Relaxed structures from a DFT study of interstitial C at the coincidence interface of B20 CoSi(001) with O-terminated α-quartz SiO2(0001)

They can include metastable forms and reference structures, such as a clean host or a free molecule. Learned potentials proposed many of the starting structures, and made any amorphous part.

A slab (CCo81O84Si116, net moment 22.6 μB), relaxed in r2SCAN with the first 53 atoms held:
282
Lattice="8.7644 0 0 -4.3822 17.5288 0 0 0 35.24" pbc="T T F"
Si 1.779 1.91 15.223
Si 1.935 6.838 15.227
Si 5.923 9.866 15.174
Si 1.665 12.05 15.224
Si -2.712 14.77 15.237
Si 5.79 0.029 15.268
Si 5.902 5.007 15.296
O 5.599 11.293 15.894
O 2.257 5.487 15.989
O 2.32 0.68 16.086
O -2.026 13.551 16.119
O 5.605 1.396 16.151
O 0.958 2.953 16.174
O -3.425 15.816 16.23
O 1.158 16.252 16.186
O 5.63 6.295 16.271
O 6.083 8.739 16.335
O 1.351 13.187 16.349
O 1.503 8 16.36
O 1.635 10.843 16.373
O 6.093 3.86 16.478
Si -2.283 12.115 17.011
Si 5.41 2.585 17.376
Si 5.689 7.503 17.513
Co 2.191 9.478 17.699
Si 1.246 11.928 17.727
Si 1.324 3.064 17.773
Si 1.353 16.142 17.834
Si -3.097 16.15 17.826
Co 2.169 0.791 17.932
Co 6.529 5.221 17.875
Co 2.159 5.287 17.875
Si 1.224 7.343 17.906
Co -2.199 9.685 18.043
Co 2.145 14.01 18.05
Co 6.538 0.801 18.093
Co -2.212 14.024 18.121
Si -0.047 0.686 18.599
Si -0.047 5.081 18.567
Si -0.059 9.455 18.641
Si 4.325 13.792 18.649
Co 3.506 2.916 18.703
Si 4.292 5.077 18.677
Si 4.324 9.534 18.676
Co -0.844 11.763 18.687
Si 4.316 0.619 18.761
Co 7.871 2.94 18.836
Co -0.959 7.318 18.767
Co 3.523 7.393 18.766
Si -0.055 13.936 18.759
Co 3.342 11.687 18.855
Co -0.933 16.084 18.909
Co 3.48 16.097 18.883
O 3.847 3.489 6.538
O -0.759 5.768 6.505
O 3.688 8.122 6.612
O -0.452 11.101 6.556
O -0.419 16.073 6.576
O 7.139 1.269 6.734
O 3.515 12.859 6.781
O 6.396 2.265 7.756
O 1.089 4.449 7.755
O 1.15 9.531 7.796
O 1.083 14.444 7.931
O 2.404 15.057 7.934
O 2.39 5.029 8.031
Si -0.181 5.533 7.994
Si 3.533 3.786 8.101
Si 3.532 8.797 8.071
O 2.458 10.096 8.079
Si -0.073 10.657 8.06
Si 3.466 13.761 8.115
Si -0.101 15.627 8.09
Si 7.65 1.365 8.27
O 4.852 14.475 8.537
O 0.299 2.002 8.617
O 4.869 9.467 8.673
O 0.432 6.816 8.754
O -1.312 9.953 8.812
O 2.894 2.537 8.916
O 4.761 4.42 8.934
O 7.418 4.909 8.928
O -1.334 14.922 8.853
O 0.47 11.82 9.036
O 0.449 16.811 9.044
O 3.005 7.641 9.076
O 7.363 0.18 9.314
O 2.985 12.825 9.345
Si -2.715 14.599 9.607
Si 1.509 2.2 9.674
Si 6.142 9.565 9.651
Si 6.117 4.528 9.797
Si 1.616 7.198 9.771
Si 1.658 12.228 10.035
Si 1.664 17.113 10.05
O 6.434 8.154 10.388
O -2.514 13.221 10.433
O 1.646 0.836 10.507
O 6.431 3.109 10.527
O 1.171 3.404 10.697
O 1.104 8.454 10.652
O -3.093 15.752 10.672
O 1.902 5.969 10.78
O 5.807 10.655 10.806
O 2.12 15.774 10.825
O 2.115 10.934 10.891
O 5.87 5.642 10.951
O 5.531 0.692 11.115
O 1.07 13.34 11.064
Si -2.839 12.09 11.519
Si -2.985 17.125 11.495
Si 1.471 4.676 11.628
Si 6.084 7.117 11.562
Si 1.506 9.65 11.634
Si 5.977 2.117 11.725
Si 1.543 14.668 11.844
O 4.729 7.599 12.309
O 4.55 12.433 12.309
O 0.099 4.946 12.446
O 0.128 10.052 12.37
O 4.404 17.288 12.36
O 4.726 2.753 12.509
O -1.697 17.085 12.468
O -1.659 12.009 12.643
O 0.269 15.275 12.615
O 7.232 1.9 12.728
O 2.687 4.421 12.656
O -1.489 7.056 12.673
O 2.619 9.192 12.704
O 2.716 14.292 12.896
Si 8.178 0.799 13.449
Si 3.838 8.404 13.372
Si -0.638 11.012 13.387
Si -0.651 16.327 13.415
Si 3.777 3.598 13.491
Si -0.54 6.012 13.468
Si 3.83 13.284 13.467
O 0.698 1.522 14.087
O 0.285 17.455 14.109
O 0.655 6.791 14.222
O 4.75 9.492 14.163
O 0.441 11.906 14.204
O 4.721 4.651 14.303
O 4.941 14.138 14.266
O -1.427 10.051 14.434
O 3.054 2.632 14.54
O 3.241 7.38 14.455
O 3.068 12.246 14.478
O -1.493 15.451 14.476
O 7.267 0.054 14.585
O 7.304 5.21 14.551
Co 1.257 2.044 20.012
Si 6.479 4.249 20.01
Si 2.15 4.276 20.018
Co 5.62 6.392 20.041
Si 2.136 8.647 20.033
Co 1.219 10.749 19.994
Co 5.627 2.054 20.081
Co 1.253 6.402 20.06
Si 6.477 8.624 20.071
Co 5.618 10.803 20.116
Si -2.292 12.987 20.095
Si 2.104 13.034 20.113
Co -3.169 15.18 20.12
Si -2.282 17.418 20.115
Si 2.134 17.415 20.124
Co 1.237 15.189 20.165
Si 3.476 2.074 20.88
Si 7.886 2.068 20.898
Si -0.893 6.439 20.865
Si 3.493 6.448 20.881
Si -0.92 10.826 20.861
Si 3.481 10.822 20.915
Si 3.486 15.206 20.943
Co 0.027 4.191 20.973
Co 4.378 4.194 20.952
Co 0.007 8.581 20.97
Co 4.38 8.579 20.981
Co 0.003 12.944 20.996
Co 4.356 12.951 21.033
Si -0.918 15.205 20.97
Co 4.374 17.349 21.03
Co 0.014 17.354 21.031
Co 2.162 0.757 22.248
Co 2.182 5.119 22.219
Co 6.574 5.11 22.19
Co -2.217 9.492 22.228
Co 2.17 9.523 22.222
Co 6.582 0.767 22.265
Si 1.32 2.881 22.296
Si 5.68 2.89 22.293
Si 1.308 7.25 22.28
Si 5.692 7.247 22.288
Si 1.279 11.634 22.311
Si 5.683 11.635 22.33
Co -2.237 13.877 22.262
Co 2.184 13.887 22.273
Si -3.088 16.021 22.346
Si 1.289 16.035 22.358
Si 4.284 0.706 23.136
Si -0.064 5.084 23.098
Si 4.32 5.072 23.098
Co -0.942 7.311 23.145
Co 3.449 7.3 23.146
Si 4.318 9.445 23.124
Si -0.097 9.463 23.105
Si -0.105 13.84 23.13
Si -0.06 0.691 23.16
Co 3.452 2.938 23.16
Co 7.808 2.948 23.164
Co -0.95 11.667 23.166
Co 3.404 11.709 23.189
Si 4.306 13.846 23.168
Co -0.963 16.068 23.192
Co 3.41 16.089 23.213
Co 5.648 2.002 24.428
Co 1.255 6.379 24.424
Co 5.642 6.37 24.43
Co 1.262 10.738 24.427
Co 1.265 15.135 24.448
Co 1.245 2.017 24.46
Si 2.139 4.239 24.499
Si 6.532 4.256 24.536
Si 2.151 8.617 24.456
Si 6.514 8.618 24.52
Co 5.61 10.753 24.463
Si -2.273 12.991 24.521
Co -3.16 15.152 24.492
Si -2.265 17.392 24.528
Si 2.115 12.983 24.619
Si 2.121 17.366 24.613
Si 3.502 2.074 25.321
Si 7.905 2.078 25.328
Co 0.013 4.226 25.344
Co 4.402 4.212 25.346
Si 3.532 6.436 25.326
Si -0.866 6.45 25.328
Co -0.007 8.609 25.304
Co -0.06 12.994 25.271
Co -0.057 17.391 25.311
Co 4.388 8.557 25.357
Si 3.5 10.847 25.36
Si -0.834 10.854 25.408
Co 4.347 12.985 25.378
Si -0.856 15.181 25.362
Si 3.446 15.217 25.422
Co 4.39 17.353 25.398
Co 2.183 0.757 26.638
Co 6.579 0.846 26.645
Co 2.19 5.139 26.598
Co 6.571 5.177 26.63
Si 1.317 7.348 26.625
Co -2.199 9.529 26.624
Co 2.22 9.482 26.565
Co -2.261 13.841 26.632
Co 2.117 13.877 26.794
Si 1.295 2.913 26.88
Si 5.676 2.968 26.945
Si 5.668 7.287 26.945
Co 1.086 11.581 26.857
Si 5.678 11.644 26.878
Si -3.032 16.034 26.858
Co 1.334 16.186 26.853
Co 7.87 2.968 27.446
Si -0.015 0.817 27.519
Si 4.343 0.765 27.45
Co 3.486 2.965 27.458
Si 4.329 5.139 27.526
Co 3.418 7.305 27.495
Co -0.83 7.355 27.498
Si -0.06 9.531 27.532
Si 4.343 9.47 27.53
Co 3.439 11.662 27.482
Si -0.286 13.31 27.532
Co -0.855 16.041 27.531
Si -0.066 5.067 27.591
Si 4.364 13.84 27.552
Co 3.611 16.14 27.557
C 0.681 14.766 28.11
Si 1.554 6.385 28.743
Si 1.902 10.487 28.734
Si 2.163 15.28 28.985

A slab (Co81O84Si116, net moment 23.3 μB), relaxed in r2SCAN with the first 53 atoms held:
281
Lattice="8.7644 0 0 -4.3822 17.5288 0 0 0 35.24" pbc="T T F"
Si 1.779 1.91 15.223
Si 1.935 6.838 15.227
Si 5.923 9.866 15.174
Si 1.665 12.05 15.224
Si -2.712 14.77 15.237
Si 5.79 0.029 15.268
Si 5.902 5.007 15.296
O 5.599 11.293 15.894
O 2.257 5.487 15.989
O 2.32 0.68 16.086
O -2.026 13.551 16.119
O 5.605 1.396 16.151
O 0.958 2.953 16.174
O -3.425 15.816 16.23
O 1.158 16.252 16.186
O 5.63 6.295 16.271
O 6.083 8.739 16.335
O 1.351 13.187 16.349
O 1.503 8 16.36
O 1.635 10.843 16.373
O 6.093 3.86 16.478
Si -2.283 12.115 17.011
Si 5.41 2.585 17.376
Si 5.689 7.503 17.513
Co 2.191 9.478 17.699
Si 1.246 11.928 17.727
Si 1.324 3.064 17.773
Si 1.353 16.142 17.834
Si -3.097 16.15 17.826
Co 2.169 0.791 17.932
Co 6.529 5.221 17.875
Co 2.159 5.287 17.875
Si 1.224 7.343 17.906
Co -2.199 9.685 18.043
Co 2.145 14.01 18.05
Co 6.538 0.801 18.093
Co -2.212 14.024 18.121
Si -0.047 0.686 18.599
Si -0.047 5.081 18.567
Si -0.059 9.455 18.641
Si 4.325 13.792 18.649
Co 3.506 2.916 18.703
Si 4.292 5.077 18.677
Si 4.324 9.534 18.676
Co -0.844 11.763 18.687
Si 4.316 0.619 18.761
Co 7.871 2.94 18.836
Co -0.959 7.318 18.767
Co 3.523 7.393 18.766
Si -0.055 13.936 18.759
Co 3.342 11.687 18.855
Co -0.933 16.084 18.909
Co 3.48 16.097 18.883
O 3.852 3.495 6.539
O -0.757 5.772 6.505
O 3.695 8.132 6.609
O -0.444 11.116 6.557
O -0.417 16.08 6.578
O 7.141 1.27 6.735
O 3.512 12.855 6.783
O 6.397 2.267 7.755
O 1.09 4.451 7.753
O 1.15 9.534 7.788
O 1.083 14.444 7.936
O 2.405 15.057 7.938
O 2.39 5.031 8.034
Si -0.181 5.535 7.994
Si 3.535 3.789 8.101
Si 3.533 8.801 8.071
O 2.456 10.098 8.082
Si -0.073 10.659 8.058
Si 3.466 13.759 8.116
Si -0.099 15.63 8.091
Si 7.651 1.367 8.271
O 4.855 14.47 8.534
O 0.301 2.004 8.619
O 4.865 9.472 8.68
O 0.431 6.815 8.758
O -1.314 9.95 8.801
O 2.895 2.538 8.912
O 4.76 4.423 8.938
O 7.417 4.909 8.925
O -1.335 14.928 8.851
O 0.468 11.814 9.044
O 0.451 16.815 9.044
O 3.005 7.641 9.07
O 7.365 0.183 9.316
O 2.985 12.825 9.348
Si 6.144 9.569 9.65
Si -2.715 14.604 9.607
Si 1.512 2.205 9.674
Si 6.118 4.53 9.798
Si 1.617 7.202 9.771
Si 1.658 12.229 10.039
Si 1.666 17.115 10.051
O 6.435 8.158 10.39
O -2.51 13.232 10.44
O 1.65 0.846 10.514
O 6.432 3.111 10.528
O 1.107 8.463 10.645
O 1.176 3.414 10.691
O -3.099 15.762 10.664
O 1.905 5.979 10.787
O 5.816 10.663 10.802
O 2.121 15.775 10.826
O 2.119 10.94 10.901
O 5.874 5.646 10.951
O 5.533 0.694 11.117
O 1.068 13.344 11.063
Si -2.836 12.095 11.521
Si -2.988 17.13 11.494
Si 1.471 4.682 11.628
Si 6.084 7.12 11.563
Si 1.506 9.653 11.635
Si 5.976 2.12 11.725
Si 1.543 14.67 11.844
O 4.727 7.601 12.307
O 4.551 12.433 12.309
O 0.096 4.95 12.442
O 0.126 10.051 12.369
O 4.4 17.295 12.356
O 4.721 2.758 12.503
O -1.703 17.082 12.471
O -1.658 12.012 12.647
O 0.269 15.278 12.614
O 7.226 1.905 12.734
O 2.682 4.425 12.662
O -1.49 7.06 12.676
O 2.614 9.189 12.708
O 2.716 14.292 12.895
Si 8.176 0.802 13.449
Si 3.837 8.404 13.372
Si -0.638 11.012 13.387
Si -0.652 16.328 13.416
Si 3.775 3.6 13.491
Si -0.541 6.014 13.468
Si 3.831 13.285 13.467
O 0.697 1.523 14.087
O 0.284 17.456 14.11
O 0.656 6.791 14.222
O 4.751 9.493 14.162
O 0.443 11.905 14.204
O 4.722 4.651 14.302
O 4.941 14.139 14.266
O -1.427 10.052 14.434
O 3.054 2.631 14.54
O 3.242 7.379 14.457
O 3.068 12.247 14.478
O -1.491 15.45 14.478
O 7.267 0.054 14.585
O 7.304 5.211 14.551
Co 1.256 2.048 20.012
Si 6.479 4.249 20.011
Si 2.148 4.277 20.019
Co 5.62 6.391 20.044
Si 2.132 8.645 20.033
Co 1.222 10.756 19.99
Co 5.625 2.056 20.082
Co 1.255 6.402 20.062
Si 6.481 8.623 20.071
Co 5.617 10.798 20.117
Si -2.293 12.977 20.087
Si 2.107 13.034 20.113
Co -3.167 15.171 20.133
Si -2.283 17.421 20.114
Si 2.135 17.416 20.125
Co 1.236 15.182 20.167
Si -0.919 10.816 20.844
Si 3.472 2.079 20.88
Si 7.885 2.068 20.899
Si -0.892 6.44 20.866
Si 3.492 6.449 20.883
Si 3.482 10.817 20.912
Si 3.485 15.21 20.946
Co 0.023 4.192 20.974
Co 4.376 4.197 20.956
Co -0.001 8.583 20.969
Co 4.392 8.578 20.987
Co -0.006 12.93 21.014
Co 4.363 12.955 21.027
Si -0.912 15.214 20.971
Co 4.375 17.348 21.026
Co 0.015 17.356 21.029
Co 2.158 0.76 22.248
Co 2.178 5.12 22.221
Co 6.572 5.111 22.193
Co -2.209 9.52 22.242
Co 2.176 9.512 22.221
Co 6.579 0.767 22.267
Si 1.315 2.884 22.297
Si 5.677 2.893 22.295
Si 1.306 7.249 22.279
Si 5.689 7.243 22.298
Si 1.302 11.63 22.296
Si 5.678 11.636 22.328
Co -2.215 13.859 22.251
Co 2.194 13.881 22.269
Si -3.083 16.025 22.349
Si 1.294 16.033 22.355
Si 4.278 0.721 23.125
Si -0.069 5.08 23.103
Si 4.316 5.077 23.104
Co -0.947 7.308 23.15
Si -0.089 9.45 23.101
Si 4.315 9.447 23.13
Si -0.087 13.847 23.133
Si -0.061 0.694 23.155
Co 7.801 2.949 23.172
Co 3.445 2.95 23.159
Co 3.448 7.302 23.15
Co -0.962 11.698 23.204
Co 3.423 11.698 23.173
Si 4.318 13.842 23.17
Co -0.955 16.072 23.191
Co 3.417 16.089 23.213
Co 5.637 2.011 24.43
Co 1.246 6.379 24.426
Co 5.636 6.374 24.443
Si 2.148 8.623 24.449
Co 1.245 10.747 24.396
Co 1.267 15.109 24.444
Co 1.227 2.026 24.463
Si 2.126 4.243 24.508
Si 6.519 4.255 24.544
Si 6.519 8.613 24.541
Co 5.642 10.744 24.46
Co -3.143 15.155 24.488
Si -2.273 17.404 24.529
Si -2.249 13.011 24.573
Si 2.138 12.962 24.577
Si 2.112 17.367 24.598
Si 3.479 2.092 25.325
Si 7.886 2.06 25.344
Si -0.873 6.446 25.338
Si 3.522 6.444 25.333
Co -0.01 8.608 25.301
Co -0.02 12.984 25.317
Co -0.072 17.445 25.293
Co -0.004 4.216 25.357
Co 4.387 4.222 25.355
Co 4.384 8.574 25.37
Si -0.808 10.846 25.448
Si 3.518 10.862 25.363
Co 4.394 12.984 25.389
Si -0.85 15.231 25.358
Si 3.482 15.225 25.399
Co 4.375 17.351 25.388
Co 2.184 9.521 26.544
Co 2.139 0.775 26.638
Co 6.532 0.812 26.641
Co 2.172 5.15 26.611
Co 6.558 5.177 26.642
Si 1.311 7.357 26.613
Co -2.192 9.537 26.647
Co -2.208 13.9 26.674
Co 2.198 13.878 26.678
Co 1.243 16.117 26.753
Si 1.265 2.905 26.903
Si 5.65 2.959 26.945
Co 1.09 11.64 26.917
Si 5.719 11.676 26.902
Si -3.116 16.065 26.931
Si 5.659 7.294 26.958
Si -0.07 0.744 27.541
Si 4.309 0.773 27.46
Co 7.839 2.936 27.469
Co 3.462 2.979 27.467
Si 4.314 5.15 27.533
Co 3.399 7.331 27.502
Co -0.829 7.35 27.518
Si -0.039 9.505 27.542
Si 4.331 9.495 27.534
Co 3.479 11.686 27.485
Si -0.023 13.881 27.485
Co -0.918 16.122 27.5
Si -0.09 5.038 27.606
Si 4.367 13.861 27.575
Co 3.46 16.066 27.552
Si 1.466 6.427 28.746
Si 2.071 10.39 28.74
Si 1.733 15.049 28.745

A slab (CCo81O84Si116, net moment 19.3 μB), relaxed in r2SCAN with the first 53 atoms held:
282
Lattice="8.7644 0 0 -4.3822 17.5288 0 0 0 35.24" pbc="T T F"
Si 1.779 1.91 15.223
Si 1.935 6.838 15.227
Si 5.923 9.866 15.174
Si 1.665 12.05 15.224
Si -2.712 14.77 15.237
Si 5.79 0.029 15.268
Si 5.902 5.007 15.296
O 5.599 11.293 15.894
O 2.257 5.487 15.989
O 2.32 0.68 16.086
O -2.026 13.551 16.119
O 5.605 1.396 16.151
O 0.958 2.953 16.174
O -3.425 15.816 16.23
O 1.158 16.252 16.186
O 5.63 6.295 16.271
O 6.083 8.739 16.335
O 1.351 13.187 16.349
O 1.503 8 16.36
O 1.635 10.843 16.373
O 6.093 3.86 16.478
Si -2.283 12.115 17.011
Si 5.41 2.585 17.376
Si 5.689 7.503 17.513
Co 2.191 9.478 17.699
Si 1.246 11.928 17.727
Si 1.324 3.064 17.773
Si 1.353 16.142 17.834
Si -3.097 16.15 17.826
Co 2.169 0.791 17.932
Co 6.529 5.221 17.875
Co 2.159 5.287 17.875
Si 1.224 7.343 17.906
Co -2.199 9.685 18.043
Co 2.145 14.01 18.05
Co 6.538 0.801 18.093
Co -2.212 14.024 18.121
Si -0.047 0.686 18.599
Si -0.047 5.081 18.567
Si -0.059 9.455 18.641
Si 4.325 13.792 18.649
Co 3.506 2.916 18.703
Si 4.292 5.077 18.677
Si 4.324 9.534 18.676
Co -0.844 11.763 18.687
Si 4.316 0.619 18.761
Co 7.871 2.94 18.836
Co -0.959 7.318 18.767
Co 3.523 7.393 18.766
Si -0.055 13.936 18.759
Co 3.342 11.687 18.855
Co -0.933 16.084 18.909
Co 3.48 16.097 18.883
O 3.844 3.489 6.537
O -0.761 5.774 6.505
O 3.688 8.125 6.61
O -0.449 11.111 6.556
O -0.418 16.072 6.573
O 7.14 1.265 6.731
O 3.518 12.845 6.785
O 1.089 4.451 7.747
O 6.397 2.263 7.752
O 1.151 9.534 7.788
O 1.086 14.44 7.926
O 2.407 15.053 7.932
O 2.389 5.028 8.037
Si -0.182 5.533 7.992
Si 3.532 3.784 8.101
Si 3.532 8.798 8.07
O 2.458 10.097 8.08
Si -0.072 10.658 8.057
Si 3.468 13.757 8.114
Si -0.098 15.623 8.086
Si 7.651 1.363 8.268
O 4.855 14.47 8.532
O 0.301 1.999 8.614
O 4.868 9.467 8.673
O 0.432 6.812 8.757
O -1.312 9.951 8.805
O -1.333 14.918 8.846
O 2.895 2.532 8.913
O 4.76 4.418 8.934
O 7.417 4.907 8.923
O 0.47 11.816 9.039
O 0.451 16.807 9.041
O 3.005 7.641 9.073
O 7.364 0.18 9.313
O 2.986 12.825 9.346
Si 6.144 9.566 9.648
Si -2.713 14.601 9.603
Si 1.509 2.203 9.672
Si 6.117 4.527 9.795
Si 1.616 7.201 9.772
Si 1.659 12.229 10.036
Si 1.665 17.112 10.048
O 6.435 8.156 10.388
O -2.513 13.228 10.437
O 1.642 0.848 10.519
O 6.431 3.109 10.526
O 1.103 8.463 10.643
O 1.171 3.418 10.682
O -3.091 15.762 10.659
O 1.902 5.981 10.79
O 5.811 10.659 10.8
O 2.121 15.775 10.827
O 5.871 5.643 10.947
O 2.117 10.939 10.898
O 5.529 0.692 11.111
O 1.068 13.343 11.061
Si -2.837 12.092 11.518
Si -2.984 17.126 11.494
Si 1.473 4.679 11.626
Si 6.086 7.116 11.561
Si 1.507 9.651 11.633
Si 5.979 2.115 11.723
Si 1.545 14.668 11.844
O 4.733 7.597 12.311
O 4.553 12.43 12.31
O 0.103 4.941 12.45
O 0.13 10.049 12.373
O 4.408 17.28 12.364
O 4.732 2.749 12.514
O -1.693 17.081 12.463
O 2.691 4.415 12.649
O -1.656 12.008 12.642
O 0.273 15.273 12.619
O 7.237 1.895 12.721
O -1.484 7.053 12.669
O 2.62 9.187 12.7
O 2.719 14.289 12.892
Si 8.181 0.795 13.449
Si 3.84 8.402 13.371
Si -0.637 11.012 13.387
Si -0.65 16.326 13.415
Si 3.779 3.596 13.491
Si -0.538 6.01 13.468
Si 3.832 13.282 13.467
O 0.699 1.521 14.086
O 0.284 17.456 14.109
O 0.655 6.791 14.223
O 4.75 9.492 14.163
O 0.442 11.906 14.204
O 4.721 4.651 14.303
O 4.941 14.137 14.267
O -1.427 10.052 14.434
O 3.054 2.633 14.54
O 3.241 7.379 14.455
O 3.068 12.245 14.478
O -1.494 15.452 14.476
O 7.267 0.054 14.585
O 7.304 5.21 14.551
Co 1.25 2.033 20.021
Si 6.474 4.249 20.007
Si 2.145 4.277 20.017
Co 5.619 6.396 20.033
Si 2.136 8.649 20.031
Co 1.223 10.751 19.996
Co 5.619 2.051 20.084
Co 1.254 6.406 20.055
Si 6.481 8.627 20.07
Co 5.627 10.806 20.119
Si -2.287 12.99 20.1
Si 2.112 13.035 20.116
Co -3.164 15.183 20.122
Si -2.282 17.413 20.115
Si 2.129 17.413 20.123
Co 1.24 15.189 20.168
Si 3.472 2.075 20.883
Si 7.873 2.07 20.9
Co 4.369 4.195 20.944
Si -0.894 6.439 20.859
Si 3.489 6.447 20.876
Si -0.912 10.829 20.864
Si 3.489 10.824 20.916
Si 3.494 15.199 20.941
Co 0.02 4.189 20.963
Co 0.009 8.587 20.97
Co 4.384 8.582 20.977
Co 0.013 12.944 21.002
Co 4.36 12.947 21.038
Si -0.915 15.204 20.969
Co 0.009 17.353 21.038
Co 4.373 17.351 21.036
Co 2.157 0.757 22.25
Co 2.173 5.114 22.216
Co 6.562 5.112 22.181
Co -2.21 9.498 22.231
Co 2.18 9.523 22.217
Co 6.566 0.759 22.262
Si 1.302 2.88 22.3
Si 5.662 2.893 22.284
Si 1.308 7.249 22.268
Si 5.691 7.248 22.278
Si 1.296 11.635 22.318
Si 5.704 11.643 22.338
Co -2.207 13.875 22.273
Co 2.2 13.891 22.284
Si -3.088 16.017 22.346
Si 1.296 16.032 22.364
Si -0.079 5.081 23.082
Si 4.306 5.068 23.09
Co -0.942 7.31 23.13
Co 3.449 7.3 23.13
Si 4.33 9.448 23.122
Si -0.088 9.471 23.104
Si -0.064 13.835 23.132
Si -0.081 0.695 23.159
Si 4.265 0.706 23.159
Co 3.43 2.931 23.171
Co 7.785 2.95 23.155
Co -0.928 11.681 23.187
Co 3.417 11.707 23.197
Si 4.329 13.825 23.18
Co -0.955 16.118 23.19
Co 3.417 16.068 23.217
Co 5.585 2.014 24.411
Co 1.238 6.375 24.405
Co 5.627 6.37 24.415
Si 2.155 8.607 24.437
Co 1.288 10.733 24.431
Co 1.225 2.015 24.464
Si 2.108 4.237 24.491
Si 6.498 4.263 24.52
Si 6.525 8.613 24.508
Co 5.644 10.753 24.469
Co -3.147 15.147 24.483
Co 1.305 15.134 24.471
Si -2.229 12.988 24.576
Si -2.308 17.371 24.602
Si 2.093 17.379 24.582
Si 2.164 12.98 24.685
Si -0.932 15.138 25.178
Si 7.864 2.078 25.299
Co -0.03 4.225 25.328
Co 4.362 4.216 25.346
Si -0.88 6.45 25.316
Si 3.514 6.436 25.311
Co 4.402 8.536 25.34
Co 0.001 8.598 25.287
Co -0.017 13.034 25.329
Co 4.293 17.36 25.341
Si 3.457 2.073 25.352
Si 3.526 10.817 25.358
Co 4.412 12.932 25.401
Si 3.535 15.127 25.441
Si -0.772 10.866 25.45
Co -0.054 17.36 25.48
Co 2.252 9.431 26.543
Co 6.404 0.983 26.592
Co 2.152 5.152 26.576
Co 6.545 5.186 26.621
Si 1.311 7.336 26.608
Co -2.155 9.494 26.612
Co 2.079 0.795 26.686
Co -2.107 13.883 26.762
Si 1.203 2.945 26.868
Si 5.668 7.289 26.948
Co 1.17 11.506 26.872
Si 5.774 11.578 26.907
Si 5.587 3.062 26.987
Co 2.247 13.76 26.955
Co 0.294 15.305 26.997
Co 2.511 16.27 27.14
Co -3.795 15.914 27.319
Si -1.615 16.269 27.347
Si 8.534 0.697 27.444
Co 7.802 2.953 27.45
C 0.833 17.082 27.388
Co 3.379 3.072 27.497
Si 4.297 5.18 27.53
Co -0.825 7.343 27.498
Co 3.409 7.298 27.491
Si 4.387 9.415 27.527
Si -0.024 9.496 27.523
Co 3.52 11.541 27.504
Si -0.102 5.051 27.59
Si -0.116 13.158 27.615
Si 4.568 13.556 27.624
Si 4.137 1.005 27.7
Si 1.507 6.39 28.736
Si 1.995 10.351 28.742
Si 3.3 15.136 28.848
